Relaxed structures: Ge2CO2

Biaxial strain was applied to Ge2CO2 in the (001) plane. Positive strain is tensile. Indices refer to the conventional cell of the ordered crystal (I-4m2). The atoms and the rest of the lattice relaxed, so that the only stress is the imposed one.

Ge2CO2 (I-4m2), -0.5% biaxial strain in the (001) plane, relaxed in PBE+D3(BJ) (VASP):
{"group": "I-4m2", "cell": {"a": 3.115, "c": 12.501}, "sites": [["C", "2b", 0, 0, 0.5], ["Ge", "4f", 0, 0.5, 0.5922], ["O", "4e", 0, 0, 0.1674]]}

Ge2CO2 (I-4m2), +0.5% biaxial strain in the (001) plane, relaxed in PBE+D3(BJ) (VASP):
{"group": "I-4m2", "cell": {"a": 3.146, "c": 12.31}, "sites": [["C", "2b", 0, 0, 0.5], ["Ge", "4f", 0, 0.5, 0.5928], ["O", "4e", 0, 0, 0.168]]}

Ge2CO2 (I-4m2), +1% biaxial strain in the (001) plane, relaxed in PBE+D3(BJ) (VASP):
{"group": "I-4m2", "cell": {"a": 3.162, "c": 12.211}, "sites": [["C", "2b", 0, 0, 0.5], ["Ge", "4f", 0, 0.5, 0.5931], ["O", "4e", 0, 0, 0.1684]]}

Ge2CO2 (I-4m2), +1% biaxial strain in the (001) plane, other dimensions held, relaxed in PBE+D3(BJ) (VASP):
{"group": "I-4m2", "cell": {"a": 3.162, "c": 12.408}, "sites": [["C", "2b", 0, 0, 0.5], ["Ge", "4f", 0, 0.5, 0.5918], ["O", "4e", 0, 0, 0.1661]]}
